Relaxed structures: P6/mmm TiB2(10-12) on Cmcm Zr3AlN(021)

4 cells of TiB2(10-12) on 2 of Zr3AlN(021), with [4-2-2-3] along [100]; the film is strained by −0.9% and −2.8% in the plane and +0.5% along its normal. The learned potential PET-MAD placed the film on the substrate, for up to three pairs of terminations. DFT then relaxed up to 6 Å on each side of the interface, with the rest of the substrate held and the rest of the film rigid, and the same atoms of each slab alone.

The interface (12 Al, 64 B, 12 N, 32 Ti and 36 Zr atoms), relaxed in r2SCAN+rVV10:
156
Lattice="-6.7223 0 0 1.6806 -10.6726 0 0 0 38.4" pbc="T T F"
N -3.363 -2.769 6.759
N -0.002 -2.769 6.759
Zr -3.367 -4.759 7.173
Zr -0.006 -4.759 7.173
Al -3.361 -9.707 7.575
Al 0.001 -9.707 7.575
Zr -5.042 -2.063 7.679
Zr -1.681 -2.063 7.679
Zr -5.042 -7.376 7.923
Zr -1.681 -7.376 7.923
N -3.364 -6.25 8.896
N -0.003 -6.25 8.896
Zr -5.042 -10.46 9.828
Zr -1.681 -10.46 9.828
Zr -5.045 -5.091 9.86
Zr -1.683 -5.091 9.86
Al -3.363 -2.75 10.074
Al -0.002 -2.75 10.074
Zr -3.361 -7.829 10.535
Zr 0.001 -7.829 10.535
N -3.362 -10.014 11.267
N -0.001 -10.014 11.267
Zr -5.042 -1.502 12.049
Zr -1.681 -1.502 12.049
Al -5.042 -6.577 12.457
Al -1.681 -6.577 12.457
Zr -5.042 -9.536 12.71
Zr -1.681 -9.536 12.71
Zr -3.361 -4.224 12.673
Zr 0 -4.224 12.673
N -5.042 -3.112 13.698
N -1.681 -3.112 13.698
Zr -3.361 -7.361 14.686
Zr 0 -7.361 14.686
Zr -3.361 -2.001 14.723
Zr 0 -2.001 14.723
Al -3.361 -10.32 14.939
Al 0 -10.32 14.939
Zr -1.666 -4.738 15.293
Zr -5.034 -4.673 15.421
N -5.057 -6.89 16.133
N -1.667 -6.871 16.1
Zr -5.019 -9.065 16.929
Zr -1.723 -9.075 16.857
Al -3.145 -3.523 17.381
Zr -1.591 -1.088 17.36
Zr -3.342 -6.437 17.529
Zr -5.099 -1.122 17.466
Zr -0.033 -6.442 17.583
Al -0.146 -3.546 17.573
N -1.748 -10.627 18.362
N -6.688 -0.048 18.557
Zr -0.099 -9.666 19.458
Zr -4.831 -4.441 19.518
Al -5.068 -7.295 19.648
Zr -3.265 -1.707 19.642
Al -1.852 -7.324 19.991
Zr -3.604 -9.698 20.235
Zr 0.015 -1.653 20.35
Zr -1.344 -4.402 20.36
B 0.98 -8.657 21.292
B -3.352 -3.373 21.292
B -2.024 -0.634 21.284
B -4.602 -5.986 21.362
B 0.965 -10.302 21.647
B -2.028 -2.335 21.633
B -4.481 -7.64 21.728
B -3.323 -4.994 21.695
Ti 0.145 -6.669 22.101
Ti -1.102 -9.314 22.191
Ti -5.326 -3.987 22.238
Ti -4.049 -1.332 22.244
B -3.151 -8.311 22.549
B -1.938 -5.68 22.486
B -0.669 -2.996 22.493
B -6.099 -0.31 22.497
B -3.137 -9.964 22.978
B -1.878 -7.305 23.025
B -0.652 -4.65 22.969
B -6.106 -1.967 22.979
Ti -5.208 -8.96 23.503
Ti -3.958 -6.295 23.512
Ti -2.702 -3.631 23.501
Ti -1.432 -0.954 23.491
B -1.84 -10.603 23.974
B -0.575 -7.939 23.971
B 0.66 -5.284 23.963
B -4.794 -2.606 23.979
B -0.536 -9.599 24.425
B 0.719 -6.934 24.414
B -4.755 -4.269 24.433
B -3.485 -1.595 24.434
Ti -2.61 -8.592 24.871
Ti -1.356 -5.923 24.858
Ti -0.105 -3.255 24.859
Ti -5.559 -0.585 24.86
B 0.781 -10.249 25.342
B -4.685 -7.58 25.344
B -3.426 -4.914 25.344
B -2.162 -2.245 25.339
B -4.648 -9.236 25.796
B -3.39 -6.569 25.8
B -2.132 -3.9 25.797
B -0.869 -1.231 25.795
Ti 0.001 -8.223 26.255
Ti -5.466 -5.559 26.258
Ti -4.204 -2.889 26.261
Ti -2.939 -0.219 26.261
B -3.341 -9.878 26.725
B -2.081 -7.21 26.725
B -0.82 -4.542 26.725
B -6.282 -1.873 26.725
B -2.046 -8.866 27.173
B -0.786 -6.198 27.173
B 0.474 -3.53 27.173
B -4.987 -0.862 27.173
Ti 1.351 -10.526 27.647
Ti -4.11 -7.858 27.647
Ti -2.85 -5.19 27.647
Ti -1.589 -2.522 27.647
B -0.73 -9.51 28.097
B 0.53 -6.842 28.097
B -4.932 -4.174 28.097
B -3.671 -1.506 28.097
B 0.571 -8.501 28.54
B -4.891 -5.833 28.54
B -3.631 -3.165 28.54
B -2.37 -0.497 28.54
Ti -2.77 -10.155 28.994
Ti -1.51 -7.487 28.994
Ti -0.249 -4.819 28.994
Ti -5.711 -2.151 28.994
B -4.839 -9.147 29.493
B -3.578 -6.479 29.493
B -2.318 -3.811 29.493
B -1.058 -1.142 29.493
B -3.534 -8.14 29.956
B -2.274 -5.472 29.956
B -1.013 -2.803 29.956
B -6.475 -0.135 29.956
Ti -0.186 -9.773 30.371
Ti 1.074 -7.105 30.371
Ti -4.388 -4.437 30.371
Ti -3.127 -1.768 30.371
B -2.203 -8.79 30.998
B -0.942 -6.122 30.998
B 0.318 -3.454 30.998
B -5.144 -0.786 30.998
B -2.162 -10.446 31.261
B -0.902 -7.778 31.261
B 0.359 -5.11 31.261
B -5.103 -2.442 31.261
Ti -4.292 -9.417 31.694
Ti -3.032 -6.748 31.694
Ti -1.772 -4.08 31.694
Ti -0.511 -1.412 31.694

The slab of Cmcm Zr3AlN(021) alone (12 Al, 12 N and 36 Zr atoms), relaxed in r2SCAN+rVV10:
60
Lattice="-6.7223 0 0 1.6806 -10.6726 0 0 0 26.88" pbc="T T F"
N -3.363 -2.769 6.803
N -0.002 -2.769 6.803
Zr -3.367 -4.759 7.217
Zr -0.006 -4.759 7.217
Al -3.361 -9.707 7.62
Al 0.001 -9.707 7.62
Zr -5.042 -2.063 7.723
Zr -1.681 -2.063 7.723
Zr -5.042 -7.376 7.968
Zr -1.681 -7.376 7.968
N -3.364 -6.25 8.94
N -0.003 -6.25 8.94
Zr -5.042 -10.46 9.873
Zr -1.681 -10.46 9.873
Zr -5.045 -5.091 9.905
Zr -1.683 -5.091 9.905
Al -3.363 -2.75 10.119
Al -0.002 -2.75 10.119
Zr -3.361 -7.829 10.579
Zr 0.001 -7.829 10.579
N -3.362 -10.014 11.311
N -0.001 -10.014 11.311
Zr -5.042 -1.502 12.094
Zr -1.681 -1.502 12.094
Al -5.042 -6.577 12.501
Al -1.681 -6.577 12.501
Zr -3.361 -4.224 12.717
Zr 0 -4.224 12.717
Zr -5.042 -9.536 12.754
Zr -1.681 -9.536 12.754
N -5.042 -3.112 13.742
N -1.681 -3.112 13.742
Zr -3.361 -7.361 14.73
Zr 0 -7.361 14.73
Zr -3.361 -2.001 14.767
Zr 0 -2.001 14.767
Al -3.361 -10.32 14.984
Al 0 -10.32 14.984
Zr -5.04 -4.715 15.404
Zr -1.679 -4.715 15.404
N -5.041 -6.904 16.178
N -1.68 -6.904 16.178
Zr -5.042 -9.084 16.965
Zr -1.681 -9.084 16.965
Al -3.361 -3.48 17.387
Al 0 -3.48 17.387
Zr -5.04 -1.153 17.478
Zr -1.679 -1.153 17.478
Zr -3.358 -6.408 17.64
Zr 0.003 -6.408 17.64
N -3.36 -0.091 18.552
N 0.001 -0.091 18.552
Zr -5.042 -4.283 19.522
Zr -1.681 -4.283 19.522
Zr -3.362 -9.7 19.575
Zr -0.001 -9.7 19.575
Al -5.04 -7.355 19.836
Al -1.679 -7.355 19.836
Zr -3.36 -1.709 20.096
Zr 0.001 -1.709 20.096

The strained slab of P6/mmm TiB2(10-12) alone (64 B and 32 Ti atoms), relaxed in r2SCAN+rVV10:
96
Lattice="-6.7223 0 0 1.6806 -10.6726 0 0 0 24" pbc="T T F"
B 0.851 -8.627 6.864
B -4.611 -5.958 6.864
B -3.351 -3.29 6.864
B -2.091 -0.622 6.864
B 0.902 -10.287 7.173
B -4.56 -7.619 7.173
B -3.299 -4.951 7.173
B -2.039 -2.282 7.173
Ti -1.089 -9.328 7.563
Ti 0.172 -6.66 7.564
Ti -5.29 -3.992 7.563
Ti -4.03 -1.323 7.563
B -3.186 -8.299 7.982
B -1.925 -5.631 7.982
B -0.665 -2.963 7.982
B -6.127 -0.294 7.983
B -3.152 -9.955 8.428
B -1.891 -7.287 8.428
B -0.631 -4.618 8.428
B -6.093 -1.95 8.427
Ti -5.191 -8.958 8.972
Ti -3.93 -6.29 8.972
Ti -2.67 -3.622 8.972
Ti -1.409 -0.954 8.972
B -1.836 -10.6 9.39
B -0.576 -7.932 9.39
B 0.685 -5.264 9.39
B -4.777 -2.595 9.39
B -0.532 -9.591 9.857
B 0.728 -6.923 9.857
B -4.734 -4.255 9.857
B -3.473 -1.587 9.857
Ti -2.6 -8.583 10.312
Ti -1.339 -5.915 10.312
Ti -0.079 -3.247 10.312
Ti -5.541 -0.579 10.312
B 0.789 -10.239 10.786
B -4.673 -7.571 10.786
B -3.413 -4.903 10.786
B -2.152 -2.235 10.786
B -4.638 -9.227 11.242
B -3.377 -6.558 11.242
B -2.117 -3.89 11.242
B -0.856 -1.222 11.242
Ti 0.009 -8.214 11.7
Ti -5.453 -5.545 11.7
Ti -4.192 -2.877 11.7
Ti -2.932 -0.209 11.7
B -3.325 -9.871 12.169
B -2.065 -7.203 12.169
B -0.804 -4.535 12.169
B -6.266 -1.867 12.169
B -2.03 -8.859 12.617
B -0.77 -6.191 12.617
B 0.49 -3.523 12.617
B -4.971 -0.855 12.617
Ti 1.367 -10.519 13.091
Ti -4.095 -7.851 13.091
Ti -2.834 -5.183 13.091
Ti -1.574 -2.515 13.091
B -0.714 -9.503 13.542
B 0.546 -6.835 13.542
B -4.916 -4.167 13.542
B -3.655 -1.499 13.542
B 0.587 -8.494 13.984
B -4.875 -5.826 13.984
B -3.615 -3.158 13.984
B -2.354 -0.49 13.984
Ti -2.754 -10.148 14.438
Ti -1.494 -7.48 14.438
Ti -0.234 -4.812 14.438
Ti -5.695 -2.144 14.438
B -4.823 -9.14 14.938
B -3.562 -6.472 14.938
B -2.302 -3.804 14.938
B -1.042 -1.135 14.938
B -3.518 -8.133 15.4
B -2.258 -5.465 15.4
B -0.998 -2.796 15.4
B -6.459 -0.128 15.4
Ti -0.171 -9.766 15.815
Ti 1.09 -7.098 15.815
Ti -4.372 -4.43 15.815
Ti -3.111 -1.761 15.815
B -2.187 -8.783 16.442
B -0.926 -6.115 16.442
B 0.334 -3.447 16.442
B -5.128 -0.779 16.442
B -2.146 -10.439 16.705
B -0.886 -7.771 16.705
B 0.375 -5.103 16.705
B -5.087 -2.435 16.705
Ti -4.277 -9.41 17.139
Ti -3.016 -6.742 17.139
Ti -1.756 -4.073 17.139
Ti -0.495 -1.405 17.139

The interface (12 Al, 64 B, 12 N, 32 Ti and 36 Zr atoms), relaxed in r2SCAN+rVV10:
156
Lattice="-6.7223 0 0 1.6806 -10.6726 0 0 0 38.4" pbc="T T F"
N -3.363 -2.769 6.699
N -0.002 -2.769 6.699
Zr -3.367 -4.759 7.112
Zr -0.006 -4.759 7.112
Al -3.361 -9.707 7.515
Al 0.001 -9.707 7.515
Zr -5.042 -2.063 7.618
Zr -1.681 -2.063 7.618
Zr -5.042 -7.376 7.863
Zr -1.681 -7.376 7.863
N -3.364 -6.25 8.835
N -0.003 -6.25 8.835
Zr -5.042 -10.46 9.767
Zr -1.681 -10.46 9.767
Zr -5.045 -5.091 9.8
Zr -1.683 -5.091 9.8
Al -3.363 -2.75 10.014
Al -0.002 -2.75 10.014
Zr -3.361 -7.829 10.474
Zr 0.001 -7.829 10.474
N -3.362 -10.014 11.206
N -0.001 -10.014 11.206
Zr -5.042 -1.502 11.989
Zr -1.681 -1.502 11.989
Al -5.042 -6.577 12.396
Al -1.681 -6.577 12.396
Zr -5.042 -9.536 12.649
Zr -1.681 -9.536 12.649
Zr -3.361 -4.224 12.612
Zr 0 -4.224 12.612
N -5.042 -3.112 13.637
N -1.681 -3.112 13.637
Zr -3.361 -7.361 14.625
Zr 0 -7.361 14.625
Zr -3.361 -2.001 14.662
Zr 0 -2.001 14.662
Al -3.361 -10.32 14.879
Al 0 -10.32 14.879
Zr -5.045 -4.719 15.308
Zr -1.656 -4.72 15.313
N -5.087 -6.893 16.1
N -1.679 -6.879 16.095
Zr -5.068 -9.072 16.789
Zr -1.687 -9.07 16.771
Al -3.3 -3.487 17.322
Zr -5.001 -1.114 17.342
Zr -1.667 -1.106 17.333
Al 0.072 -3.525 17.369
Zr -3.422 -6.434 17.483
Zr -0.053 -6.515 17.671
N -5.028 -10.651 18.341
N -1.682 -10.653 18.353
Zr -3.417 -9.673 19.533
Zr -0.004 -9.58 19.474
Zr -4.747 -4.425 19.527
Zr -1.563 -4.278 19.711
Zr -0.054 -1.612 19.842
Al -2.223 -7.092 19.901
Zr -3.097 -1.694 19.918
Al -4.992 -7.259 20.054
Ti -0.333 -6.321 21.507
Ti -1.618 -9.029 21.65
Ti -5.882 -3.648 21.621
Ti -4.656 -0.995 21.646
B -1.252 -2.678 21.739
B -4.996 -10.648 21.759
B -3.659 -8.028 21.77
B -2.467 -5.36 21.813
B -3.685 -9.654 22.266
B -2.405 -6.993 22.29
B -1.195 -4.327 22.262
B 0.041 -1.645 22.304
Ti 1.002 -8.639 22.76
Ti -4.475 -5.985 22.784
Ti -3.238 -3.332 22.773
Ti -1.972 -0.643 22.776
B -2.372 -10.302 23.312
B -1.087 -7.627 23.283
B 0.146 -4.968 23.274
B -5.328 -2.298 23.313
B 0.21 -6.624 23.713
B -5.27 -3.963 23.747
B -1.052 -9.293 23.753
B -4.014 -1.291 23.761
Ti -1.891 -5.609 24.144
Ti -3.148 -8.274 24.152
Ti -0.652 -2.941 24.154
Ti -6.106 -0.266 24.158
B 0.255 -9.94 24.641
B -5.207 -7.271 24.63
B -3.953 -4.605 24.641
B -2.695 -1.937 24.638
B -5.176 -8.925 25.089
B -3.915 -6.258 25.091
B -2.662 -3.592 25.092
B -1.403 -0.922 25.096
Ti -1.794 -10.581 25.573
Ti -0.526 -7.91 25.564
Ti 0.728 -5.249 25.558
Ti -4.74 -2.578 25.568
B -3.865 -9.569 26.016
B -2.604 -6.902 26.013
B -1.346 -4.235 26.012
B -0.087 -1.568 26.012
B -2.569 -8.557 26.471
B -1.309 -5.89 26.468
B -0.052 -3.223 26.471
B -5.514 -0.553 26.471
Ti 0.822 -10.217 26.943
Ti -4.64 -7.549 26.943
Ti -3.379 -4.881 26.943
Ti -2.119 -2.212 26.943
B -1.252 -9.205 27.393
B 0.008 -6.537 27.393
B -5.454 -3.868 27.393
B -4.193 -1.2 27.393
B 0.042 -8.193 27.852
B -5.42 -5.524 27.852
B -4.16 -2.856 27.852
B -2.899 -0.188 27.852
Ti -3.287 -9.851 28.319
Ti -2.027 -7.183 28.319
Ti -0.766 -4.515 28.319
Ti -6.228 -1.847 28.319
B 1.363 -8.841 28.773
B -4.099 -6.173 28.773
B -2.838 -3.505 28.773
B -1.578 -0.837 28.773
B 1.41 -10.503 29.225
B -4.052 -7.835 29.225
B -2.792 -5.166 29.225
B -1.531 -2.498 29.225
Ti -0.7 -9.474 29.667
Ti 0.561 -6.806 29.667
Ti -4.901 -4.138 29.667
Ti -3.641 -1.47 29.667
B -2.735 -8.48 30.205
B -1.474 -5.812 30.205
B -0.214 -3.143 30.205
B -5.676 -0.475 30.205
B -2.704 -10.133 30.661
B -1.444 -7.465 30.661
B -0.183 -4.797 30.661
B -5.645 -2.129 30.661
Ti -4.819 -9.095 31.06
Ti -3.559 -6.427 31.06
Ti -2.299 -3.759 31.06
Ti -1.038 -1.091 31.06
B -0.082 -8.138 31.503
B -5.543 -5.47 31.503
B -4.283 -2.801 31.503
B -3.022 -0.133 31.503
B -0.009 -9.81 31.791
B -5.47 -7.142 31.791
B -4.21 -4.473 31.791
B -2.95 -1.805 31.791

The strained slab of P6/mmm TiB2(10-12) alone (64 B and 32 Ti atoms), relaxed in r2SCAN+rVV10:
96
Lattice="-6.7223 0 0 1.6806 -10.6726 0 0 0 24" pbc="T T F"
Ti -1.665 -9.014 6.87
Ti -0.405 -6.345 6.87
Ti -5.867 -3.677 6.87
Ti -4.606 -1.009 6.87
B -3.744 -8.012 7.278
B -2.483 -5.344 7.278
B -1.223 -2.676 7.278
B -6.685 -0.007 7.278
B -3.727 -9.656 7.566
B -2.466 -6.988 7.566
B -1.206 -4.32 7.566
B 0.055 -1.652 7.566
Ti 0.974 -8.67 8.16
Ti -4.488 -6.002 8.16
Ti -3.228 -3.334 8.16
Ti -1.967 -0.666 8.16
B -2.38 -10.315 8.581
B -1.119 -7.646 8.581
B 0.141 -4.978 8.581
B -5.321 -2.31 8.581
B -1.073 -9.308 9.042
B 0.187 -6.64 9.042
B -5.274 -3.972 9.042
B -4.014 -1.304 9.042
Ti -3.144 -8.298 9.537
Ti -1.884 -5.63 9.537
Ti -0.623 -2.962 9.537
Ti -6.085 -0.294 9.537
B 0.245 -9.956 9.982
B -5.217 -7.288 9.982
B -3.957 -4.62 9.982
B -2.696 -1.951 9.982
B -5.183 -8.943 10.441
B -3.923 -6.274 10.441
B -2.663 -3.606 10.441
B -1.402 -0.938 10.441
Ti -1.798 -10.598 10.892
Ti -0.537 -7.93 10.892
Ti 0.723 -5.261 10.892
Ti -4.739 -2.593 10.892
B -3.873 -9.585 11.369
B -2.612 -6.917 11.369
B -1.352 -4.249 11.369
B -0.092 -1.581 11.369
B -2.577 -8.573 11.818
B -1.316 -5.905 11.818
B -0.056 -3.237 11.818
B -5.518 -0.569 11.818
Ti 0.813 -10.231 12.289
Ti -4.649 -7.562 12.289
Ti -3.389 -4.894 12.289
Ti -2.128 -2.226 12.289
B -1.262 -9.218 12.739
B -0.002 -6.55 12.739
B -5.463 -3.882 12.739
B -4.203 -1.214 12.739
B 0.032 -8.206 13.198
B -5.43 -5.538 13.198
B -4.169 -2.87 13.198
B -2.909 -0.202 13.198
Ti -3.297 -9.865 13.665
Ti -2.036 -7.197 13.665
Ti -0.776 -4.528 13.665
Ti -6.238 -1.86 13.665
B 1.353 -8.855 14.119
B -4.108 -6.187 14.119
B -2.848 -3.518 14.119
B -1.587 -0.85 14.119
B 1.4 -10.516 14.571
B -4.062 -7.848 14.571
B -2.801 -5.18 14.571
B -1.541 -2.512 14.571
Ti -0.709 -9.488 15.013
Ti 0.551 -6.819 15.013
Ti -4.911 -4.151 15.013
Ti -3.65 -1.483 15.013
B -2.744 -8.493 15.551
B -1.484 -5.825 15.551
B -0.223 -3.157 15.551
B -5.685 -0.489 15.551
B -2.713 -10.147 16.007
B -1.453 -7.479 16.007
B -0.193 -4.811 16.007
B -5.654 -2.143 16.007
Ti -4.829 -9.109 16.406
Ti -3.569 -6.441 16.406
Ti -2.308 -3.773 16.406
Ti -1.048 -1.105 16.406
B -0.091 -8.151 16.849
B -5.553 -5.483 16.849
B -4.292 -2.815 16.849
B -3.032 -0.147 16.849
B -0.018 -9.823 17.137
B -5.48 -7.155 17.137
B -4.219 -4.487 17.137
B -2.959 -1.819 17.137

The interface (12 Al, 64 B, 12 N, 32 Ti and 36 Zr atoms), relaxed in r2SCAN+rVV10:
156
Lattice="-6.7223 0 0 1.6806 -10.6726 0 0 0 38.4" pbc="T T F"
Zr -5.044 -2.834 7.016
Zr -1.683 -2.834 7.016
Zr -3.364 -8.222 7.083
Zr -0.003 -8.222 7.083
Al -5.043 -5.821 7.126
Al -1.682 -5.821 7.126
Zr -3.365 -0.255 7.718
Zr -0.004 -0.255 7.718
N -3.365 -2.453 8.394
N -0.004 -2.453 8.394
Zr -3.361 -4.587 9.183
Zr 0 -4.587 9.183
Al -3.36 -9.638 9.621
Al 0.002 -9.638 9.621
Zr -5.041 -7.326 9.703
Zr -1.68 -7.326 9.703
Zr -5.045 -1.948 9.842
Zr -1.684 -1.948 9.842
N -3.362 -6.224 10.808
N -0.001 -6.224 10.808
Zr -5.042 -10.473 11.787
Zr -1.681 -10.473 11.787
Zr -5.042 -5.114 11.824
Zr -1.681 -5.114 11.824
Al -3.361 -2.76 12.04
Al 0 -2.76 12.04
Zr -3.361 -7.835 12.448
Zr 0 -7.835 12.448
N -3.361 -10.005 13.225
N 0 -10.005 13.225
Zr -5.042 -1.502 14.001
Zr -1.681 -1.502 14.001
Al -5.042 -6.577 14.409
Al -1.681 -6.577 14.409
Zr -3.361 -4.224 14.625
Zr 0 -4.224 14.625
Zr -5.042 -9.536 14.662
Zr -1.681 -9.536 14.662
N -5.042 -3.112 15.629
N -1.659 -3.111 15.655
Zr -0.002 -7.382 16.612
Zr -3.354 -2.007 16.599
Zr -3.396 -7.336 16.714
Zr 0.039 -1.996 16.654
Al -3.319 -10.271 16.856
Al -0.019 -10.318 16.957
Zr -1.719 -4.744 17.229
Zr -4.986 -4.654 17.359
N -1.748 -6.874 17.968
N -5.049 -6.784 18.093
Zr -5.04 -8.98 18.824
Zr -1.687 -8.988 18.941
Zr -4.845 -1.276 19.178
Zr -0.134 -6.316 19.346
Al -0.048 -3.46 19.32
Al -3.082 -3.57 19.496
Zr -3.597 -6.428 20.015
N -4.417 -10.46 20.092
Zr -1.378 -1.046 20.25
N -3.424 -0.081 20.374
B -3.03 -10.111 20.906
B -1.586 -7.522 20.999
B -0.377 -4.826 21.123
B -5.879 -2.227 21.069
B -2.961 -8.459 21.323
B -1.641 -5.865 21.409
B -5.988 -0.525 21.42
B -0.48 -3.187 21.484
Ti -5.097 -4.182 21.814
Ti -0.918 -9.524 21.945
Ti -3.868 -1.496 21.946
Ti 0.368 -6.885 21.989
B -4.307 -7.867 22.223
B -3.027 -5.181 22.225
B -1.818 -2.52 22.318
B 1.118 -10.531 22.401
B -4.316 -6.206 22.707
B 1.129 -8.88 22.753
B -3.09 -3.543 22.769
B -1.82 -0.887 22.83
Ti -3.533 -9.878 23.246
Ti -2.268 -7.222 23.227
Ti -1.015 -4.551 23.255
Ti 0.231 -1.886 23.266
B -0.175 -8.236 23.74
B -5.628 -5.565 23.699
B -4.394 -2.911 23.719
B -3.141 -0.231 23.725
B -1.485 -9.24 24.181
B -0.214 -6.576 24.182
B -5.688 -3.913 24.158
B -4.439 -1.248 24.182
Ti 0.584 -10.252 24.642
Ti -4.865 -7.588 24.61
Ti -3.613 -4.927 24.61
Ti -2.369 -2.259 24.637
B -2.807 -8.596 25.091
B -1.544 -5.931 25.091
B -0.285 -3.267 25.096
B -5.751 -0.595 25.101
B -2.839 -6.941 25.548
B -4.1 -9.61 25.552
B -1.58 -4.278 25.552
B -0.321 -1.61 25.557
Ti -2.034 -10.62 26.012
Ti -0.771 -7.95 26.013
Ti 0.494 -5.285 26.007
Ti -4.974 -2.622 26.011
B 1.311 -8.97 26.48
B -4.151 -6.302 26.48
B -2.891 -3.634 26.48
B -1.63 -0.966 26.48
B 0.016 -9.982 26.928
B -5.446 -7.314 26.928
B -4.186 -4.646 26.928
B -2.925 -1.977 26.928
Ti -3.382 -8.322 27.402
Ti -2.122 -5.654 27.402
Ti -0.861 -2.986 27.402
Ti -6.323 -0.318 27.402
B -1.3 -9.338 27.853
B -0.04 -6.67 27.853
B -5.502 -4.001 27.853
B -4.241 -1.333 27.853
B -2.601 -10.347 28.295
B -1.341 -7.678 28.295
B -0.08 -5.01 28.295
B -5.542 -2.342 28.295
Ti 0.74 -8.693 28.749
Ti -4.722 -6.025 28.749
Ti -3.462 -3.356 28.749
Ti -2.201 -0.688 28.749
B -3.914 -9.701 29.249
B -2.653 -7.033 29.249
B -1.393 -4.365 29.249
B -0.133 -1.697 29.249
B -3.958 -8.04 29.711
B -2.698 -5.372 29.711
B -1.437 -2.704 29.711
B -0.177 -0.036 29.711
Ti -1.844 -9.075 30.126
Ti -0.584 -6.407 30.126
Ti -6.045 -3.739 30.126
Ti -4.785 -1.071 30.126
B 0.172 -10.057 30.753
B -5.29 -7.389 30.753
B -4.029 -4.721 30.753
B -2.769 -2.053 30.753
B 0.132 -8.402 31.016
B -5.33 -5.733 31.016
B -4.07 -3.065 31.016
B -2.809 -0.397 31.016
Ti -4.46 -9.431 31.449
Ti -3.2 -6.763 31.449
Ti -1.939 -4.095 31.449
Ti -0.679 -1.427 31.449

The slab of Cmcm Zr3AlN(021) alone (12 Al, 12 N and 36 Zr atoms), relaxed in r2SCAN+rVV10:
60
Lattice="-6.7223 0 0 1.6806 -10.6726 0 0 0 26.88" pbc="T T F"
Zr -5.044 -2.834 6.884
Zr -1.683 -2.834 6.884
Zr -3.364 -8.222 6.95
Zr -0.003 -8.222 6.95
Al -5.043 -5.821 6.994
Al -1.682 -5.821 6.994
Zr -3.365 -0.255 7.585
Zr -0.004 -0.255 7.585
N -3.365 -2.453 8.262
N -0.004 -2.453 8.262
Zr -3.361 -4.587 9.051
Zr 0 -4.587 9.051
Al -3.36 -9.638 9.489
Al 0.002 -9.638 9.489
Zr -5.041 -7.326 9.57
Zr -1.68 -7.326 9.57
Zr -5.045 -1.948 9.709
Zr -1.684 -1.948 9.709
N -3.362 -6.224 10.676
N -0.001 -6.224 10.676
Zr -5.042 -10.473 11.655
Zr -1.681 -10.473 11.655
Zr -5.042 -5.114 11.691
Zr -1.681 -5.114 11.691
Al -3.361 -2.76 11.908
Al 0 -2.76 11.908
Zr -3.361 -7.835 12.315
Zr 0 -7.835 12.315
N -3.361 -10.005 13.092
N 0 -10.005 13.092
Zr -5.042 -1.502 13.869
Zr -1.681 -1.502 13.869
Al -5.042 -6.577 14.276
Al -1.681 -6.577 14.276
Zr -5.042 -9.536 14.529
Zr -1.681 -9.536 14.529
Zr -3.361 -4.224 14.492
Zr 0 -4.224 14.492
N -5.043 -3.105 15.514
N -1.682 -3.104 15.512
Zr -3.364 -7.351 16.498
Zr 0 -7.351 16.498
Zr -3.364 -2.024 16.55
Zr -0.004 -2.025 16.55
Al -3.362 -10.327 16.769
Al 0.001 -10.326 16.769
Zr -5.043 -4.716 17.123
Zr -1.682 -4.725 17.109
N -5.043 -6.862 17.94
N -1.681 -6.866 17.936
Zr -5.04 -9.074 18.76
Zr -1.683 -9.074 18.759
Al -3.337 -3.559 19.178
Al -0.021 -3.559 19.178
Zr -3.36 -6.459 19.294
Zr -0.003 -6.459 19.293
Zr -5.04 -1.108 19.469
Zr -1.678 -1.097 19.47
N -3.363 -0.06 19.965
N 0.006 -0.059 19.965
